Relaxed structures: Fm-3m Ir(100) on Fd-3m La2Sn2O7(100)

8 cells of Ir(100) on 1 of La2Sn2O7(100), with [010] along [011]; the film is strained by −1.2% and −1.2% in the plane and +1.0% along its normal. The learned potential PET-MAD placed the film on the substrate, for up to three pairs of terminations. DFT then relaxed up to 6 Å on each side of the interface, with the rest of the substrate held and the rest of the film rigid, and the same atoms of each slab alone.

The interface (56 Ir, 14 La, 49 O and 14 Sn atoms), relaxed in r2SCAN+rVV10:
133
Lattice="7.5693 0 0 0 7.5693 0 0 0 48" pbc="T T F"
O 2.099 5.888 7.136
O 5.457 5.877 7.128
La 7.564 5.438 7.974
Sn 3.781 5.92 8.145
O 3.782 0.034 9.328
O 7.566 7.157 9.48
O 2.341 5.162 9.616
O 5.231 5.166 9.616
O 0 3.719 10.068
La 1.871 7.433 10.7
La 5.694 7.432 10.701
Sn 1.823 3.87 11.008
Sn 5.745 3.87 11.005
O 3.784 3.662 11.735
O 1.549 2.185 12.097
O 6.021 2.187 12.097
O 3.783 7.54 12.206
O 1.559 5.381 12.291
O 6.011 5.38 12.29
O 7.566 0.009 12.722
Sn 0 1.873 13.529
La 3.784 1.853 13.504
Sn 0 5.726 13.596
La 3.785 5.713 13.563
O 0 3.785 14.405
O 1.554 1.554 14.883
O 6.015 1.554 14.883
O 3.785 3.785 14.883
O 1.554 6.015 14.883
O 6.015 6.015 14.883
O 3.785 0 15.361
Sn 1.892 0 16.221
Sn 5.677 0 16.221
La 1.892 3.785 16.221
La 5.677 3.785 16.221
O 0 0 17.081
O 2.23 1.554 17.559
O 5.339 1.554 17.559
O 0 3.785 17.559
O 2.23 6.015 17.559
O 5.339 6.015 17.559
O 3.785 3.785 18.038
La 0 1.892 18.898
Sn 3.785 1.892 18.898
La 0 5.677 18.898
Sn 3.785 5.677 18.898
O 3.785 0 19.758
O 0 0 20.236
O 2.23 2.23 20.236
O 5.339 2.23 20.236
O 2.23 5.339 20.236
O 5.339 5.339 20.236
O 0 3.785 20.714
Sn 5.624 3.784 21.542
La 5.624 7.568 21.546
Sn 1.919 3.784 21.581
La 1.938 7.568 21.59
O 3.772 3.784 22.374
O 3.803 0.008 22.89
O 5.969 2.214 22.866
O 5.965 5.356 22.857
O 1.602 2.192 22.973
O 1.611 5.371 22.974
O 0.096 7.559 23.408
Sn 7.508 1.928 24.103
Sn 7.507 5.615 24.089
La 3.847 1.913 24.42
La 3.852 5.717 24.45
O 0.212 3.777 24.898
O 4.364 3.815 25.371
O 4.07 0.064 25.709
O 6.404 1.514 25.701
O 6.342 6.003 25.658
La 6.144 3.737 26.819
Sn 5.689 7.475 27.007
O 4.315 2.412 27.819
O 4.369 5.941 27.8
Ir 5.3 1.308 29.241
Ir 3.323 3.244 29.303
Ir 3.324 6.988 29.295
Ir 7.201 6.965 29.319
Ir 1.476 1.301 29.396
Ir 1.479 5.064 29.395
Ir 5.328 5.069 29.393
Ir 7.205 3.204 29.476
Ir 3.386 1.271 31.215
Ir 7.143 1.295 31.223
Ir 1.537 3.185 31.245
Ir 5.27 3.212 31.234
Ir 3.383 5.061 31.236
Ir 7.152 5.122 31.248
Ir 1.503 6.973 31.206
Ir 5.271 7.03 31.212
Ir 1.486 1.311 33.177
Ir 5.278 1.308 33.185
Ir 3.387 3.197 33.198
Ir 7.16 3.2 33.184
Ir 1.496 5.095 33.188
Ir 5.271 5.1 33.192
Ir 3.387 6.99 33.179
Ir 7.167 6.982 33.185
Ir 3.383 1.31 35.108
Ir 7.168 1.31 35.108
Ir 1.491 3.202 35.108
Ir 5.276 3.202 35.108
Ir 3.383 5.094 35.108
Ir 7.168 5.094 35.108
Ir 1.491 6.987 35.108
Ir 5.276 6.987 35.108
Ir 1.491 1.309 37.056
Ir 5.276 1.309 37.056
Ir 3.383 3.201 37.056
Ir 7.168 3.201 37.056
Ir 1.491 5.093 37.056
Ir 5.276 5.093 37.056
Ir 3.383 6.986 37.056
Ir 7.168 6.986 37.056
Ir 3.385 1.308 38.997
Ir 7.17 1.308 38.997
Ir 1.493 3.2 38.997
Ir 5.278 3.2 38.997
Ir 3.385 5.092 38.997
Ir 7.17 5.092 38.997
Ir 1.493 6.985 38.997
Ir 5.278 6.985 38.997
Ir 1.496 1.307 40.848
Ir 5.28 1.307 40.848
Ir 3.388 3.2 40.848
Ir 7.172 3.2 40.848
Ir 1.496 5.092 40.848
Ir 5.28 5.092 40.848
Ir 3.388 6.984 40.848
Ir 7.172 6.984 40.848

The strained slab of Fm-3m Ir(100) alone (56 Ir atoms), relaxed in r2SCAN+rVV10:
56
Lattice="7.5693 0 0 0 7.5693 0 0 0 25.6" pbc="T T F"
Ir 1.457 1.307 7.075
Ir 5.242 1.307 7.075
Ir 3.35 3.199 7.075
Ir 7.135 3.2 7.075
Ir 1.457 5.092 7.075
Ir 5.242 5.092 7.075
Ir 3.35 6.984 7.075
Ir 7.135 6.984 7.075
Ir 3.35 1.307 8.911
Ir 7.134 1.307 8.911
Ir 1.457 3.199 8.911
Ir 5.242 3.2 8.911
Ir 3.35 5.092 8.911
Ir 7.134 5.092 8.911
Ir 1.457 6.984 8.911
Ir 5.242 6.984 8.911
Ir 1.457 1.307 10.89
Ir 5.242 1.307 10.89
Ir 3.35 3.199 10.89
Ir 7.134 3.199 10.89
Ir 1.457 5.092 10.89
Ir 5.242 5.092 10.89
Ir 3.35 6.984 10.89
Ir 7.134 6.984 10.89
Ir 3.35 1.307 12.8
Ir 7.134 1.307 12.8
Ir 1.457 3.2 12.8
Ir 5.242 3.2 12.8
Ir 3.35 5.092 12.8
Ir 7.134 5.092 12.8
Ir 1.457 6.984 12.8
Ir 5.242 6.984 12.8
Ir 1.457 1.306 14.747
Ir 5.242 1.306 14.747
Ir 3.35 3.199 14.747
Ir 7.134 3.199 14.747
Ir 1.457 5.091 14.747
Ir 5.242 5.091 14.747
Ir 3.35 6.983 14.747
Ir 7.134 6.983 14.747
Ir 3.352 1.305 16.689
Ir 7.136 1.305 16.689
Ir 1.459 3.198 16.689
Ir 5.244 3.198 16.689
Ir 3.352 5.09 16.689
Ir 7.136 5.09 16.689
Ir 1.459 6.982 16.689
Ir 5.244 6.982 16.689
Ir 1.462 1.305 18.54
Ir 5.246 1.305 18.54
Ir 3.354 3.197 18.54
Ir 7.139 3.197 18.54
Ir 1.462 5.09 18.54
Ir 5.246 5.09 18.54
Ir 3.354 6.982 18.54
Ir 7.139 6.982 18.54

The interface (56 Ir, 14 La, 49 O and 14 Sn atoms), relaxed in r2SCAN+rVV10:
133
Lattice="7.5693 0 0 0 7.5693 0 0 0 48" pbc="T T F"
O 2.371 5.312 7.161
La 0.355 5.143 8.377
Sn 3.703 5.51 8.545
O 5.357 4.564 9.128
O 4.165 7.289 9.233
O 0.045 7.038 9.405
O 2.5 2.347 9.741
O 2.227 5.332 9.868
O 0.009 3.722 10.234
La 2.046 0.318 10.534
La 5.886 7.566 10.864
Sn 5.741 3.844 11.042
Sn 1.935 3.702 11.071
O 3.889 3.81 11.864
O 6.057 2.164 12.122
O 3.84 0.027 12.153
O 6.036 5.465 12.167
O 1.599 2.163 12.355
O 1.573 5.165 12.436
O 0.005 0 12.767
La 3.775 1.84 13.603
Sn 0.015 1.865 13.623
Sn 0.011 5.699 13.617
La 3.709 5.725 13.552
O 0 3.785 14.457
O 1.554 1.554 14.935
O 6.015 1.554 14.935
O 3.785 3.785 14.935
O 1.554 6.015 14.935
O 6.015 6.015 14.935
O 3.785 0 15.413
Sn 1.892 0 16.273
Sn 5.677 0 16.273
La 1.892 3.785 16.273
La 5.677 3.785 16.273
O 0 0 17.133
O 2.23 1.554 17.611
O 5.339 1.554 17.611
O 0 3.785 17.611
O 2.23 6.015 17.611
O 5.339 6.015 17.611
O 3.785 3.785 18.09
La 0 1.892 18.95
Sn 3.785 1.892 18.95
La 0 5.677 18.95
Sn 3.785 5.677 18.95
O 3.785 0 19.809
O 0 0 20.288
O 2.23 2.23 20.288
O 5.339 2.23 20.288
O 2.23 5.339 20.288
O 5.339 5.339 20.288
O 0 3.785 20.766
La 1.947 0.059 21.608
Sn 1.92 3.769 21.594
Sn 5.657 3.76 21.624
La 5.626 0.082 21.652
O 3.782 3.8 22.427
O 1.607 2.208 22.882
O 6.101 2.232 22.952
O 5.892 5.337 23.016
O 1.615 5.376 22.989
O 3.77 7.566 23.046
O 7.53 7.526 23.319
Sn 7.536 5.664 24.079
Sn 0.111 1.834 24.217
La 3.726 5.519 24.266
La 3.588 1.7 24.773
O 0.173 3.813 24.872
O 1.529 1.222 25.468
O 6.21 1.562 25.735
O 4.272 3.816 25.685
O 4.244 7.147 25.897
O 6.929 6.058 25.962
La 6.233 3.782 26.623
Sn 5.896 7.523 26.904
O 4.182 1.635 27.91
Ir 3.218 0.618 29.281
Ir 7.053 0.641 29.343
Ir 5.179 2.58 29.349
Ir 1.347 2.577 29.382
Ir 3.237 4.444 29.384
Ir 1.359 6.315 29.388
Ir 5.169 6.299 29.366
Ir 7.061 4.443 29.461
Ir 5.151 0.638 31.234
Ir 1.382 0.656 31.191
Ir 3.247 2.54 31.228
Ir 7.02 2.519 31.227
Ir 1.385 4.435 31.249
Ir 5.133 4.42 31.22
Ir 7.048 6.342 31.241
Ir 3.264 6.357 31.203
Ir 3.264 0.646 33.19
Ir 7.041 0.651 33.193
Ir 1.369 2.534 33.197
Ir 5.155 2.539 33.193
Ir 3.265 4.428 33.204
Ir 7.043 4.436 33.189
Ir 1.365 6.328 33.193
Ir 5.15 6.325 33.186
Ir 1.368 0.647 35.109
Ir 5.153 0.647 35.109
Ir 3.261 2.539 35.109
Ir 7.045 2.539 35.109
Ir 1.368 4.431 35.109
Ir 5.153 4.431 35.109
Ir 3.261 6.324 35.109
Ir 7.045 6.324 35.109
Ir 3.261 0.646 37.057
Ir 7.045 0.646 37.057
Ir 1.368 2.538 37.057
Ir 5.153 2.538 37.057
Ir 3.261 4.431 37.057
Ir 7.045 4.431 37.057
Ir 1.368 6.323 37.057
Ir 5.153 6.323 37.057
Ir 1.37 0.645 38.998
Ir 5.155 0.645 38.998
Ir 3.263 2.537 38.998
Ir 7.047 2.537 38.998
Ir 1.37 4.43 38.998
Ir 5.155 4.43 38.998
Ir 3.263 6.322 38.998
Ir 7.047 6.322 38.998
Ir 3.265 0.645 40.849
Ir 7.05 0.645 40.849
Ir 1.373 2.537 40.849
Ir 5.157 2.537 40.849
Ir 3.265 4.429 40.849
Ir 7.05 4.429 40.849
Ir 1.373 6.322 40.849
Ir 5.157 6.322 40.849

The interface (56 Ir, 14 La, 49 O and 14 Sn atoms), relaxed in r2SCAN+rVV10:
133
Lattice="7.5693 0 0 0 7.5693 0 0 0 46.08" pbc="T T F"
Sn 3.788 1.858 6.952
La 7.564 5.153 6.981
O 3.788 7.557 7.512
O 7.568 7.235 7.743
O 2.194 2.33 7.991
O 5.38 2.328 7.995
O 1.998 5.298 8.036
O 5.567 5.295 8.036
O 0 3.703 8.781
La 1.86 7.494 9.078
La 5.706 7.495 9.083
Sn 1.9 3.805 9.422
Sn 5.671 3.805 9.425
O 3.785 3.799 10.227
O 3.782 7.556 10.547
O 1.6 2.229 10.716
O 5.968 2.231 10.717
O 1.589 5.351 10.747
O 5.979 5.352 10.744
O 7.565 0.002 11.105
La 3.782 1.855 11.942
Sn -0.001 1.875 11.978
Sn 0 5.702 12
La 3.783 5.716 11.966
O 0 3.785 12.863
O 1.554 1.554 13.341
O 6.015 1.554 13.341
O 3.785 3.785 13.341
O 1.554 6.015 13.341
O 6.015 6.015 13.341
O 3.785 0 13.819
Sn 1.892 0 14.679
Sn 5.677 0 14.679
La 1.892 3.785 14.679
La 5.677 3.785 14.679
O 0 0 15.539
O 2.23 1.554 16.017
O 5.339 1.554 16.017
O 0 3.785 16.017
O 2.23 6.015 16.017
O 5.339 6.015 16.017
O 3.785 3.785 16.495
La 0 1.892 17.355
Sn 3.785 1.892 17.355
La 0 5.677 17.355
Sn 3.785 5.677 17.355
O 3.785 0 18.215
O 0 0 18.693
O 2.23 2.23 18.693
O 5.339 2.23 18.693
O 2.23 5.339 18.693
O 5.339 5.339 18.693
O 0 3.785 19.171
La 1.931 0.003 20.037
La 5.636 0.002 20.035
Sn 1.895 3.786 20.025
Sn 5.662 3.786 20.011
O 3.776 3.786 20.962
O 1.589 2.195 21.326
O 5.975 2.212 21.303
O 1.59 5.38 21.327
O 5.976 5.361 21.305
O 3.79 0.003 21.547
O 7.553 0.003 21.748
Sn 7.556 1.875 22.576
Sn 7.558 5.704 22.578
La 3.783 1.983 22.815
La 3.781 5.587 22.806
O 0.109 3.79 23.203
O 1.514 1.466 23.971
O 6.051 1.688 23.975
O 6.053 5.891 23.98
O 1.521 6.122 23.973
O 4.038 3.79 24.235
La 6.169 3.788 24.945
Sn 1.263 0.01 25.24
O 3.377 0.055 25.689
Ir 3.917 0.056 27.477
Ir 0.114 0.058 27.598
Ir 3.901 3.841 27.633
Ir 5.81 5.72 27.649
Ir 1.987 2 27.653
Ir 5.808 1.96 27.656
Ir 0.108 3.841 27.696
Ir 1.987 5.682 27.655
Ir 2.017 0.056 29.464
Ir 5.782 0.055 29.48
Ir 0.114 1.937 29.5
Ir 3.898 1.914 29.462
Ir 2.016 3.84 29.516
Ir 5.768 3.841 29.491
Ir 0.113 5.745 29.5
Ir 3.899 5.767 29.461
Ir 0.131 0.056 31.441
Ir 3.888 0.057 31.446
Ir 5.795 1.943 31.449
Ir 2.007 1.951 31.448
Ir 3.905 3.841 31.435
Ir 2.007 5.731 31.446
Ir 5.794 5.74 31.449
Ir 0.108 3.842 31.46
Ir 2.008 0.057 33.368
Ir 5.792 0.057 33.368
Ir 0.115 1.949 33.368
Ir 3.9 1.949 33.368
Ir 2.008 3.841 33.368
Ir 5.792 3.841 33.368
Ir 0.115 5.734 33.368
Ir 3.9 5.734 33.368
Ir 0.115 0.056 35.315
Ir 3.9 0.056 35.315
Ir 2.008 1.948 35.315
Ir 5.792 1.948 35.315
Ir 0.115 3.84 35.315
Ir 3.9 3.84 35.315
Ir 2.008 5.733 35.315
Ir 5.792 5.733 35.315
Ir 2.01 0.055 37.257
Ir 5.794 0.055 37.257
Ir 0.117 1.947 37.257
Ir 3.902 1.947 37.257
Ir 2.01 3.84 37.257
Ir 5.794 3.84 37.257
Ir 0.117 5.732 37.257
Ir 3.902 5.732 37.257
Ir 0.12 0.055 39.107
Ir 3.904 0.055 39.107
Ir 2.012 1.947 39.107
Ir 5.797 1.947 39.107
Ir 0.12 3.839 39.107
Ir 3.904 3.839 39.107
Ir 2.012 5.731 39.107
Ir 5.797 5.731 39.107

The slab of Fd-3m La2Sn2O7(100) alone (14 La, 49 O and 14 Sn atoms), relaxed in r2SCAN+rVV10:
77
Lattice="7.5693 0 0 0 7.5693 0 0 0 32" pbc="T T F"
Sn 3.788 1.858 6.957
La 7.564 5.153 6.986
O 3.788 7.557 7.517
O 7.568 7.235 7.747
O 2.194 2.33 7.996
O 5.38 2.328 8
O 1.998 5.298 8.04
O 5.567 5.295 8.041
O 0 3.703 8.785
La 1.86 7.494 9.082
La 5.706 7.495 9.088
Sn 1.9 3.805 9.427
Sn 5.671 3.805 9.43
O 3.785 3.799 10.232
O 3.782 7.556 10.551
O 1.6 2.229 10.721
O 5.968 2.231 10.722
O 5.979 5.352 10.749
O 1.589 5.351 10.751
O 7.565 0.002 11.11
La 3.782 1.855 11.947
Sn -0.001 1.875 11.982
Sn 0 5.702 12.004
La 3.783 5.716 11.971
O 0 3.785 12.868
O 1.554 1.554 13.346
O 6.015 1.554 13.346
O 3.785 3.785 13.346
O 1.554 6.015 13.346
O 6.015 6.015 13.346
O 3.785 0 13.824
Sn 1.892 0 14.684
Sn 5.677 0 14.684
La 1.892 3.785 14.684
La 5.677 3.785 14.684
O 0 0 15.544
O 2.23 1.554 16.022
O 5.339 1.554 16.022
O 0 3.785 16.022
O 2.23 6.015 16.022
O 5.339 6.015 16.022
O 3.785 3.785 16.5
La 0 1.892 17.36
Sn 3.785 1.892 17.36
La 0 5.677 17.36
Sn 3.785 5.677 17.36
O 3.785 0 18.22
O 0 0 18.698
O 2.23 2.23 18.698
O 5.339 2.23 18.698
O 2.23 5.339 18.698
O 5.339 5.339 18.698
O 0 3.785 19.176
La 5.554 0 19.916
Sn 5.681 3.784 20.014
La 1.932 0 20.08
Sn 1.911 3.785 20.057
O 3.824 3.784 20.914
O 6.061 2.099 21.24
O 6.061 5.47 21.239
O 3.807 0 21.385
O 1.551 2.209 21.387
O 1.551 5.361 21.387
O 0.567 0 22.483
Sn 7.512 1.94 22.652
Sn 7.511 5.63 22.652
La 3.894 1.936 22.87
La 3.893 5.633 22.868
O 7.487 3.785 23.221
O 5.964 1.748 23.97
O 5.963 5.822 23.968
O 4.117 3.785 24.246
O 3.401 7.568 24.212
Sn 1.492 0 24.492
O 1.121 1.873 24.497
O 1.117 5.698 24.5
La 6.15 3.786 25.075
